Relaxed structures from a DFT study of the hcp Ru(0001) / 4 atomic planes of CsCl-type NiAl(110) / hcp Ru(0001) junction

They can include metastable forms and reference structures, such as a clean host or a free molecule. Learned potentials proposed many of the starting structures, and made any amorphous part.

The stack (Al28Ni28Ru130), relaxed in r2SCAN under constraints:
186
Lattice="7.1082 0 0 2.483 11.5295 0 0 0 41" pbc="T T F"
Ru 3.042 0.591 6.5
Ru 0.499 1.478 6.5
Ru 5.064 2.365 6.5
Ru 2.521 3.252 6.5
Ru 7.086 4.139 6.5
Ru 4.543 5.026 6.5
Ru 2.001 5.912 6.5
Ru 6.566 6.799 6.5
Ru 4.023 7.686 6.5
Ru 8.588 8.573 6.5
Ru 6.045 9.46 6.5
Ru 3.502 10.347 6.5
Ru 8.068 11.234 6.5
Ru 0.002 0 8.634
Ru 4.567 0.887 8.634
Ru 2.024 1.774 8.634
Ru 6.589 2.661 8.634
Ru 4.046 3.548 8.634
Ru 1.504 4.435 8.634
Ru 6.069 5.321 8.634
Ru 3.526 6.208 8.634
Ru 8.091 7.095 8.634
Ru 5.548 7.982 8.634
Ru 3.005 8.869 8.634
Ru 7.571 9.756 8.634
Ru 5.028 10.643 8.634
Ru 3.032 0.594 10.768
Ru 0.492 1.481 10.775
Ru 5.053 2.368 10.781
Ru 2.514 3.257 10.786
Ru 7.079 4.138 10.786
Ru 4.539 5.027 10.786
Ru 2.001 5.904 10.782
Ru 6.564 6.794 10.776
Ru 4.028 7.675 10.77
Ru 8.586 8.565 10.763
Ru 6.051 9.452 10.76
Ru 3.497 10.344 10.759
Ru 8.068 11.232 10.763
Ru 4.545 0.879 12.882
Ru 2.001 1.779 12.91
Ru 6.562 2.661 12.914
Ru 4.021 3.556 12.93
Ru 1.483 4.431 12.939
Ru 6.055 5.323 12.933
Ru 3.523 6.197 12.939
Ru 8.092 7.089 12.907
Ru 5.562 7.968 12.913
Ru 3.008 8.858 12.873
Ru 7.586 9.74 12.892
Ru 5.022 10.628 12.862
Ru 2.483 11.521 12.896
Ru 3.014 0.557 14.953
Ru 0.456 1.491 15.002
Ru 5.013 2.314 15.005
Ru 2.472 3.241 15.035
Ru 4.517 5.022 15.041
Ru 6.578 6.81 15.018
Ru 4.043 7.737 15.003
Ru 8.627 8.572 14.992
Ru 6.082 9.509 14.962
Ru 3.529 10.329 14.96
Ru 8.069 11.272 14.962
Ru 7.041 4.115 15.069
Ru 1.988 5.932 15.059
Al 0.885 0.091 17.139
Al 5.656 8.248 17.124
Al 8.033 9.917 17.121
Ni 5.671 0.951 17.217
Al 3.313 1.774 17.155
Ni 0.948 2.608 17.248
Al 5.69 3.394 17.204
Al 8.078 4.999 17.226
Ni 5.722 5.792 17.244
Al 3.331 6.616 17.175
Ni 8.04 7.401 17.21
Ni 3.27 9.065 17.186
Ni 5.703 10.781 17.187
Ni 3.317 4.225 17.264
Al 4.441 0.058 19.147
Ni 6.853 9.114 19.136
Al 4.505 9.931 19.136
Ni 9.261 10.756 19.128
Ni 2.1 0.878 19.155
Al 6.854 1.708 19.202
Ni 4.498 2.523 19.217
Al 2.14 3.353 19.245
Al 4.524 4.998 19.248
Al 6.88 6.637 19.224
Ni 4.499 7.476 19.187
Al 2.12 8.277 19.175
Ni 6.884 4.168 19.266
Ni 2.156 5.823 19.25
Ni 5.718 10.743 21.141
Al 0.871 0.028 21.162
Ni 5.622 0.859 21.189
Al 3.264 1.674 21.205
Al 3.374 6.634 21.233
Ni 8.105 7.435 21.222
Al 5.723 8.274 21.184
Ni 3.338 9.088 21.158
Al 8.079 9.913 21.159
Ni 0.91 2.503 21.252
Al 5.677 3.323 21.26
Ni 3.34 4.155 21.279
Al 8.097 4.98 21.271
Ni 5.749 5.797 21.271
Ni 9.285 10.687 23.143
Ni 2.063 0.774 23.159
Ni 4.447 2.431 23.19
Ni 6.897 4.13 23.22
Ni 2.223 5.846 23.221
Ni 4.563 7.511 23.197
Al 2.164 8.296 23.233
Ni 6.88 9.121 23.164
Al 4.524 9.913 23.181
Al 6.912 11.518 23.203
Al 6.806 1.609 23.252
Al 2.125 3.291 23.268
Al 4.568 4.995 23.286
Al 6.946 6.664 23.283
Ru 3.508 8.978 25.349
Ru 5.564 10.796 25.338
Ru 0.542 0.14 25.372
Ru 5.108 1.067 25.402
Ru 2.558 1.891 25.405
Ru 4.536 3.639 25.445
Ru 1.968 4.582 25.447
Ru 6.523 5.401 25.445
Ru 3.977 6.339 25.415
Ru 8.562 7.174 25.405
Ru 6.027 8.101 25.389
Ru 8.088 9.888 25.366
Ru 7.108 2.824 25.454
Ru 3.559 0.72 27.493
Ru 1.013 1.602 27.497
Ru 5.576 2.502 27.525
Ru 3.014 3.389 27.511
Ru 7.582 4.283 27.546
Ru 5.019 5.171 27.515
Ru 2.488 6.052 27.535
Ru 7.043 6.943 27.495
Ru 4.512 7.822 27.5
Ru 1.973 8.714 27.468
Ru 6.549 9.588 27.475
Ru 4.013 10.479 27.468
Ru 8.584 11.355 27.477
Ru 0.499 0.124 29.621
Ru 5.068 1.013 29.627
Ru 2.521 1.9 29.632
Ru 7.089 2.787 29.64
Ru 4.536 3.678 29.644
Ru 1.999 4.566 29.648
Ru 6.553 5.458 29.647
Ru 4.018 6.345 29.644
Ru 8.576 7.235 29.638
Ru 6.04 8.117 29.632
Ru 3.495 9.006 29.626
Ru 8.065 9.884 29.621
Ru 5.525 10.773 29.621
Ru 3.532 0.72 31.774
Ru 0.989 1.607 31.774
Ru 5.554 2.494 31.774
Ru 3.011 3.381 31.774
Ru 7.576 4.268 31.774
Ru 5.033 5.155 31.774
Ru 2.49 6.042 31.774
Ru 7.056 6.929 31.774
Ru 4.513 7.815 31.774
Ru 1.97 8.702 31.774
Ru 6.535 9.589 31.774
Ru 3.992 10.476 31.774
Ru 8.557 11.363 31.774
Ru 0.492 0.129 33.907
Ru 5.057 1.016 33.907
Ru 2.514 1.903 33.907
Ru 7.079 2.79 33.907
Ru 4.536 3.677 33.907
Ru 1.993 4.564 33.907
Ru 6.559 5.451 33.907
Ru 4.016 6.337 33.907
Ru 8.581 7.224 33.907
Ru 6.038 8.111 33.907
Ru 3.495 8.998 33.907
Ru 8.06 9.885 33.907
Ru 5.518 10.772 33.907

The stack (Al28Ni28Ru130), relaxed in r2SCAN under constraints:
186
Lattice="7.1082 0 0 2.483 11.5295 0 0 0 41" pbc="T T F"
Ru 3.042 0.591 6.5
Ru 0.499 1.478 6.5
Ru 5.064 2.365 6.5
Ru 2.521 3.252 6.5
Ru 7.086 4.139 6.5
Ru 4.543 5.026 6.5
Ru 2.001 5.912 6.5
Ru 6.566 6.799 6.5
Ru 4.023 7.686 6.5
Ru 8.588 8.573 6.5
Ru 6.045 9.46 6.5
Ru 3.502 10.347 6.5
Ru 8.068 11.234 6.5
Ru 0.002 0 8.634
Ru 4.567 0.887 8.634
Ru 2.024 1.774 8.634
Ru 6.589 2.661 8.634
Ru 4.046 3.548 8.634
Ru 1.504 4.435 8.634
Ru 6.069 5.321 8.634
Ru 3.526 6.208 8.634
Ru 8.091 7.095 8.634
Ru 5.548 7.982 8.634
Ru 3.005 8.869 8.634
Ru 7.571 9.756 8.634
Ru 5.028 10.643 8.634
Ru 3.035 0.598 10.784
Ru 0.491 1.481 10.785
Ru 5.06 2.371 10.786
Ru 2.52 3.248 10.783
Ru 7.085 4.138 10.778
Ru 4.549 5.019 10.772
Ru 2.001 5.908 10.765
Ru 6.574 6.794 10.761
Ru 4.02 7.686 10.759
Ru 8.592 8.573 10.761
Ru 6.038 9.465 10.765
Ru 3.499 10.352 10.772
Ru 8.058 11.24 10.778
Ru 7.086 0.005 12.907
Ru 4.542 0.901 12.925
Ru 2.003 1.778 12.932
Ru 6.574 2.671 12.932
Ru 4.041 3.545 12.939
Ru 1.504 4.437 12.913
Ru 6.082 5.316 12.919
Ru 3.531 6.206 12.882
Ru 8.11 7.086 12.894
Ru 5.548 7.974 12.862
Ru 3.012 8.864 12.894
Ru 7.555 9.749 12.875
Ru 5.01 10.65 12.908
Ru 2.996 0.594 15.031
Ru 5.028 2.364 15.038
Ru 7.092 4.159 15.019
Ru 4.557 5.08 15.012
Ru 2.037 5.927 14.997
Ru 6.605 6.862 14.969
Ru 4.063 7.682 14.972
Ru 8.609 8.624 14.959
Ru 6.036 9.441 14.953
Ru 3.472 10.377 14.994
Ru 8.022 11.192 14.985
Ru 0.45 1.453 15.053
Ru 2.503 3.27 15.063
Al 6.097 5.638 17.123
Al 8.447 7.292 17.121
Al 3.771 8.991 17.144
Al 6.114 0.785 17.181
Al 1.399 2.393 17.217
Ni 6.154 3.195 17.233
Al 3.772 4.01 17.185
Ni 1.38 4.789 17.205
Ni 3.7 6.439 17.194
Ni 6.104 8.145 17.195
Ni 8.56 9.852 17.215
Al 6.214 10.687 17.153
Ni 3.861 11.525 17.247
Ni 3.74 1.63 17.267
Ni 2.551 8.143 19.138
Al 2.584 0.751 19.247
Ni 7.301 1.547 19.228
Al 4.953 2.385 19.244
Ni 2.586 3.21 19.235
Al 7.314 4.034 19.209
Ni 4.958 4.882 19.184
Al 2.539 5.672 19.178
Ni 7.253 6.509 19.156
Al 4.908 7.322 19.155
Al 7.33 8.975 19.155
Ni 5.002 9.807 19.16
Al 2.654 10.625 19.194
Ni 7.421 11.436 19.204
Al 1.366 2.388 21.205
Ni 6.155 3.201 21.214
Al 3.809 4.042 21.174
Ni 1.444 4.841 21.193
Ni 3.726 6.475 21.18
Al 8.465 7.32 21.169
Ni 6.099 8.118 21.158
Al 3.759 8.955 21.155
Ni 8.527 9.805 21.191
Al 6.184 10.598 21.204
Ni 3.853 11.44 21.241
Al 6.134 0.735 21.259
Ni 3.776 1.584 21.341
Al 6.155 5.635 21.253
Ni 2.549 8.161 23.14
Ni 0.399 1.544 23.245
Ni 4.837 4.88 23.201
Ni 7.216 6.575 23.202
Al 4.875 7.288 23.196
Al 7.296 8.943 23.196
Ni 4.941 9.656 23.159
Al 2.623 10.567 23.242
Ni 7.405 11.379 23.181
Al 2.613 0.567 23.286
Al 5.238 2.427 23.31
Ni 7.363 4.102 23.265
Al 2.443 5.802 23.257
Al 2.583 3.227 23.419
Ru 5.982 8.136 25.334
Ru 4.94 1.005 25.447
Ru 6.959 2.794 25.415
Ru 4.415 3.688 25.425
Ru 1.831 4.577 25.425
Ru 6.439 5.429 25.361
Ru 3.922 6.33 25.373
Ru 8.508 7.257 25.38
Ru 3.44 9.035 25.381
Ru 8.017 9.953 25.4
Ru 5.465 10.761 25.426
Ru 0.401 0.174 25.468
Ru 2.381 1.882 25.471
Ru 3.441 0.743 27.534
Ru 5.45 2.526 27.511
Ru 2.902 3.411 27.519
Ru 7.453 4.296 27.53
Ru 4.937 5.184 27.503
Ru 2.393 6.076 27.483
Ru 6.965 6.934 27.475
Ru 4.435 7.839 27.461
Ru 1.891 8.715 27.489
Ru 6.466 9.597 27.499
Ru 3.913 10.494 27.505
Ru 8.472 11.391 27.525
Ru 0.878 1.646 27.562
Ru 0.398 0.149 29.647
Ru 4.435 3.704 29.646
Ru 1.892 4.596 29.647
Ru 6.459 5.481 29.642
Ru 3.918 6.365 29.631
Ru 8.486 7.248 29.635
Ru 5.945 8.13 29.625
Ru 3.406 9.014 29.626
Ru 7.973 9.904 29.636
Ru 5.427 10.787 29.641
Ru 4.959 1.044 29.65
Ru 2.421 1.928 29.657
Ru 6.974 2.821 29.66
Ru 3.434 0.747 31.78
Ru 0.891 1.634 31.78
Ru 5.456 2.52 31.78
Ru 2.913 3.407 31.78
Ru 7.479 4.294 31.78
Ru 4.936 5.181 31.78
Ru 2.393 6.068 31.78
Ru 6.958 6.955 31.78
Ru 4.415 7.842 31.78
Ru 8.98 8.729 31.78
Ru 6.437 9.616 31.78
Ru 3.894 10.502 31.78
Ru 8.46 11.389 31.78
Ru 0.394 0.156 33.914
Ru 4.959 1.042 33.914
Ru 2.416 1.929 33.914
Ru 6.981 2.816 33.914
Ru 4.439 3.703 33.914
Ru 1.896 4.59 33.914
Ru 6.461 5.477 33.914
Ru 3.918 6.364 33.914
Ru 8.483 7.251 33.914
Ru 5.94 8.138 33.914
Ru 3.397 9.024 33.914
Ru 7.963 9.911 33.914
Ru 5.42 10.798 33.914

The stack (Al28Ni28Ru130), relaxed in r2SCAN under constraints:
186
Lattice="7.1082 0 0 2.483 11.5295 0 0 0 41" pbc="T T F"
Ru 3.042 0.591 6.5
Ru 0.499 1.478 6.5
Ru 5.064 2.365 6.5
Ru 2.521 3.252 6.5
Ru 7.086 4.139 6.5
Ru 4.543 5.026 6.5
Ru 2.001 5.912 6.5
Ru 6.566 6.799 6.5
Ru 4.023 7.686 6.5
Ru 8.588 8.573 6.5
Ru 6.045 9.46 6.5
Ru 3.502 10.347 6.5
Ru 8.068 11.234 6.5
Ru 0.002 0 8.634
Ru 4.567 0.887 8.634
Ru 2.024 1.774 8.634
Ru 6.589 2.661 8.634
Ru 4.046 3.548 8.634
Ru 1.504 4.435 8.634
Ru 6.069 5.321 8.634
Ru 3.526 6.208 8.634
Ru 8.091 7.095 8.634
Ru 5.548 7.982 8.634
Ru 3.005 8.869 8.634
Ru 7.571 9.756 8.634
Ru 5.028 10.643 8.634
Ru 3.042 0.589 10.764
Ru 0.489 1.481 10.768
Ru 5.058 2.368 10.775
Ru 2.511 3.255 10.78
Ru 7.08 4.144 10.786
Ru 4.537 5.025 10.786
Ru 1.997 5.914 10.785
Ru 6.568 6.792 10.781
Ru 4.022 7.68 10.776
Ru 8.595 8.562 10.77
Ru 6.044 9.452 10.764
Ru 3.51 10.339 10.76
Ru 8.062 11.231 10.759
Ru 4.565 0.879 12.896
Ru 2.004 1.767 12.882
Ru 6.567 2.667 12.909
Ru 4.02 3.549 12.912
Ru 1.481 4.445 12.931
Ru 6.051 5.32 12.94
Ru 3.514 6.211 12.933
Ru 8.092 7.084 12.939
Ru 5.55 7.976 12.91
Ru 3.021 8.853 12.913
Ru 7.575 9.742 12.873
Ru 5.043 10.626 12.893
Ru 2.48 11.513 12.862
Ru 0.471 1.442 14.949
Ru 3.042 0.628 14.963
Ru 5.021 2.377 14.997
Ru 2.473 3.202 15.005
Ru 7.039 4.129 15.033
Ru 1.98 5.912 15.044
Ru 4.039 7.697 15.024
Ru 8.613 8.624 15.005
Ru 6.088 9.456 14.994
Ru 3.541 10.395 14.964
Ru 8.094 11.212 14.956
Ru 4.503 5.004 15.068
Ru 6.56 6.823 15.06
Al 5.479 0.972 17.123
Al 0.792 2.657 17.143
Al 3.146 9.128 17.134
Al 5.528 10.8 17.121
Ni 0.715 0.139 17.186
Ni 3.15 1.837 17.209
Ni 5.533 3.497 17.23
Al 3.166 4.277 17.203
Al 5.557 5.887 17.221
Al 7.92 7.496 17.185
Ni 5.53 8.285 17.228
Ni 7.871 9.946 17.193
Ni 7.903 5.105 17.261
Ni 3.202 6.668 17.26
Ni 4.289 0.099 19.115
Al 1.944 0.942 19.147
Ni 6.681 1.748 19.117
Ni 4.363 10.006 19.147
Al 9.12 10.807 19.141
Al 4.33 2.587 19.177
Ni 1.963 3.399 19.202
Al 6.721 4.242 19.234
Al 4.363 7.525 19.242
Ni 1.989 8.346 19.204
Al 6.73 9.157 19.195
Ni 4.377 5.075 19.251
Al 1.982 5.877 19.26
Ni 6.718 6.706 19.273
Ni 0.774 0.103 21.145
Al 0.69 2.559 21.135
Al 5.497 0.91 21.157
Ni 3.119 1.766 21.201
Ni 5.445 3.366 21.17
Al 3.147 4.222 21.189
Al 3.232 9.166 21.188
Ni 7.971 9.975 21.184
Al 5.613 10.792 21.16
Ni 7.92 5.027 21.302
Ni 3.213 6.685 21.278
Al 7.957 7.52 21.253
Ni 5.596 8.297 21.252
Al 5.565 5.801 21.358
Ni 4.348 0.082 23.152
Al 2.021 0.784 23.193
Ni 6.811 1.659 23.158
Al 4.457 2.505 23.245
Ni 4.165 4.971 23.246
Ni 6.773 6.726 23.248
Ni 2.091 8.439 23.207
Ni 4.422 9.97 23.168
Al 9.172 10.829 23.199
Ni 6.544 4.17 23.26
Al 1.973 5.974 23.289
Al 4.429 7.529 23.295
Al 6.81 9.197 23.256
Al 1.721 3.361 23.387
Ru 0.755 0.117 25.346
Ru 5.343 1.009 25.377
Ru 2.805 1.898 25.354
Ru 7.292 2.785 25.421
Ru 4.836 3.712 25.422
Ru 6.813 5.41 25.422
Ru 6.242 8.04 25.441
Ru 3.699 8.971 25.411
Ru 8.286 9.834 25.38
Ru 5.75 10.73 25.378
Ru 2.285 4.573 25.454
Ru 4.242 6.278 25.475
Ru 1.673 7.224 25.453
Ru 3.787 0.697 27.479
Ru 1.256 1.588 27.482
Ru 5.812 2.469 27.513
Ru 3.272 3.357 27.519
Ru 7.83 4.254 27.522
Ru 5.301 5.148 27.535
Ru 2.725 6.044 27.541
Ru 7.295 6.919 27.548
Ru 4.74 7.817 27.514
Ru 2.204 8.696 27.531
Ru 6.769 9.583 27.491
Ru 4.235 10.46 27.493
Ru 8.808 11.349 27.478
Ru 0.736 0.116 29.63
Ru 5.302 0.992 29.631
Ru 2.765 1.881 29.638
Ru 7.33 2.765 29.636
Ru 4.786 3.657 29.638
Ru 2.245 4.541 29.649
Ru 3.739 8.988 29.65
Ru 8.299 9.877 29.642
Ru 5.761 10.756 29.634
Ru 6.811 5.431 29.656
Ru 4.26 6.324 29.658
Ru 1.716 7.214 29.659
Ru 6.276 8.099 29.653
Ru 3.776 0.701 31.783
Ru 1.233 1.588 31.783
Ru 5.798 2.475 31.783
Ru 3.255 3.362 31.783
Ru 7.82 4.249 31.783
Ru 5.277 5.136 31.783
Ru 2.735 6.023 31.783
Ru 7.3 6.909 31.783
Ru 4.757 7.796 31.783
Ru 2.214 8.683 31.783
Ru 6.779 9.57 31.783
Ru 4.236 10.457 31.783
Ru 8.802 11.344 31.783
Ru 0.736 0.11 33.917
Ru 5.301 0.997 33.917
Ru 2.758 1.884 33.917
Ru 7.323 2.771 33.917
Ru 4.78 3.658 33.917
Ru 2.238 4.545 33.917
Ru 6.803 5.431 33.917
Ru 4.26 6.318 33.917
Ru 1.717 7.205 33.917
Ru 6.282 8.092 33.917
Ru 3.739 8.979 33.917
Ru 8.305 9.866 33.917
Ru 5.762 10.753 33.917

One of the parted halves (Al28Ni28Ru65), relaxed in r2SCAN with the first 26 atoms held:
121
Lattice="7.1082 0 0 2.483 11.5295 0 0 0 41" pbc="T T F"
Ru 3.042 0.591 6.5
Ru 0.499 1.478 6.5
Ru 5.064 2.365 6.5
Ru 2.521 3.252 6.5
Ru 7.086 4.139 6.5
Ru 4.543 5.026 6.5
Ru 2.001 5.912 6.5
Ru 6.566 6.799 6.5
Ru 4.023 7.686 6.5
Ru 8.588 8.573 6.5
Ru 6.045 9.46 6.5
Ru 3.502 10.347 6.5
Ru 8.068 11.234 6.5
Ru 0.002 0 8.634
Ru 4.567 0.887 8.634
Ru 2.024 1.774 8.634
Ru 6.589 2.661 8.634
Ru 4.046 3.548 8.634
Ru 1.504 4.435 8.634
Ru 6.069 5.321 8.634
Ru 3.526 6.208 8.634
Ru 8.091 7.095 8.634
Ru 5.548 7.982 8.634
Ru 3.005 8.869 8.634
Ru 7.571 9.756 8.634
Ru 5.028 10.643 8.634
Ru 3.033 0.595 10.767
Ru 0.493 1.481 10.774
Ru 5.054 2.37 10.78
Ru 2.515 3.258 10.785
Ru 7.08 4.14 10.785
Ru 4.54 5.029 10.786
Ru 2.001 5.907 10.782
Ru 6.565 6.796 10.777
Ru 4.029 7.677 10.771
Ru 8.587 8.567 10.764
Ru 6.052 9.453 10.762
Ru 3.498 10.346 10.759
Ru 8.069 11.233 10.763
Ru 4.547 0.881 12.879
Ru 2.002 1.781 12.909
Ru 6.564 2.665 12.909
Ru 4.023 3.559 12.928
Ru 1.485 4.437 12.935
Ru 6.057 5.327 12.934
Ru 3.524 6.203 12.939
Ru 8.093 7.093 12.911
Ru 5.562 7.972 12.916
Ru 3.01 8.862 12.876
Ru 7.586 9.743 12.895
Ru 5.023 10.631 12.862
Ru 2.483 11.524 12.897
Ru 3.018 0.563 14.954
Ru 0.459 1.498 15
Ru 5.017 2.32 14.998
Ru 2.475 3.248 15.031
Ru 4.518 5.027 15.039
Ru 6.58 6.816 15.022
Ru 4.045 7.745 15.009
Ru 8.629 8.578 14.997
Ru 6.083 9.517 14.968
Ru 3.531 10.334 14.964
Ru 8.073 11.279 14.964
Ru 7.045 4.117 15.06
Ru 1.992 5.936 15.062
Al 0.885 0.11 17.14
Al 3.305 1.794 17.148
Al 5.657 8.271 17.134
Al 8.036 9.937 17.128
Ni 5.664 0.969 17.218
Ni 0.935 2.633 17.241
Al 5.672 3.417 17.19
Al 8.056 5.027 17.219
Ni 5.703 5.816 17.243
Al 3.32 6.645 17.181
Ni 8.043 7.425 17.223
Ni 3.278 9.088 17.205
Ni 5.705 10.798 17.201
Ni 3.295 4.256 17.254
Ni 9.265 10.788 19.143
Al 4.44 0.086 19.153
Ni 2.1 0.908 19.162
Al 6.848 1.735 19.188
Ni 4.491 2.547 19.213
Al 2.126 3.383 19.219
Al 4.498 5.029 19.225
Al 6.86 6.671 19.216
Ni 4.488 7.509 19.212
Al 2.118 8.315 19.187
Ni 6.856 9.145 19.16
Al 4.507 9.965 19.154
Ni 6.862 4.195 19.259
Ni 2.129 5.857 19.259
Al 0.884 0.08 21.182
Ni 5.633 0.899 21.167
Al 3.275 1.725 21.209
Ni 0.914 2.552 21.192
Al 5.659 3.371 21.241
Ni 3.301 4.204 21.207
Ni 5.687 5.846 21.209
Al 3.324 6.677 21.243
Ni 8.067 7.492 21.196
Al 5.7 8.321 21.21
Ni 3.336 9.144 21.171
Al 8.081 9.963 21.183
Ni 5.722 10.785 21.153
Al 8.047 5.024 21.256
Ni 2.068 0.903 23.094
Ni 4.453 2.546 23.122
Ni 6.848 4.195 23.145
Ni 2.137 5.849 23.148
Ni 4.525 7.499 23.127
Ni 6.904 9.142 23.097
Ni 9.28 10.787 23.082
Al 4.433 0.076 23.276
Al 6.818 1.719 23.291
Al 2.101 3.369 23.308
Al 4.493 5.022 23.317
Al 6.88 6.675 23.311
Al 2.156 8.326 23.294
Al 4.537 9.969 23.277

One of the parted halves (Ru65), relaxed in r2SCAN with the first 26 atoms held:
65
Lattice="7.1082 0 0 2.483 11.5295 0 0 0 41" pbc="T T F"
Ru 3.532 0.72 31.774
Ru 0.989 1.607 31.774
Ru 5.554 2.494 31.774
Ru 3.011 3.381 31.774
Ru 7.576 4.268 31.774
Ru 5.033 5.155 31.774
Ru 2.49 6.042 31.774
Ru 7.056 6.929 31.774
Ru 4.513 7.815 31.774
Ru 1.97 8.702 31.774
Ru 6.535 9.589 31.774
Ru 3.992 10.476 31.774
Ru 8.557 11.363 31.774
Ru 0.492 0.129 33.907
Ru 5.057 1.016 33.907
Ru 2.514 1.903 33.907
Ru 7.079 2.79 33.907
Ru 4.536 3.677 33.907
Ru 1.993 4.564 33.907
Ru 6.559 5.451 33.907
Ru 4.016 6.337 33.907
Ru 8.581 7.224 33.907
Ru 6.038 8.111 33.907
Ru 3.495 8.998 33.907
Ru 8.06 9.885 33.907
Ru 5.518 10.772 33.907
Ru 0.495 0.132 25.433
Ru 5.059 1.017 25.432
Ru 2.518 1.904 25.432
Ru 7.084 2.791 25.433
Ru 4.54 3.678 25.432
Ru 1.997 4.566 25.433
Ru 6.562 5.452 25.432
Ru 4.019 6.339 25.433
Ru 8.585 7.226 25.433
Ru 6.042 8.113 25.433
Ru 3.499 8.999 25.432
Ru 8.065 9.886 25.433
Ru 5.522 10.773 25.433
Ru 3.534 0.72 27.487
Ru 0.991 1.608 27.487
Ru 5.556 2.494 27.486
Ru 3.013 3.381 27.486
Ru 7.578 4.268 27.486
Ru 5.035 5.155 27.487
Ru 2.492 6.042 27.487
Ru 7.057 6.929 27.486
Ru 4.515 7.815 27.486
Ru 1.972 8.702 27.487
Ru 6.537 9.59 27.486
Ru 3.994 10.477 27.486
Ru 8.56 11.364 27.486
Ru 0.494 0.127 29.639
Ru 5.059 1.014 29.638
Ru 2.516 1.901 29.638
Ru 7.081 2.788 29.638
Ru 4.539 3.674 29.638
Ru 1.996 4.561 29.638
Ru 6.561 5.448 29.638
Ru 4.018 6.335 29.639
Ru 8.583 7.222 29.639
Ru 6.04 8.109 29.638
Ru 3.498 8.996 29.638
Ru 8.063 9.883 29.639
Ru 5.52 10.769 29.639
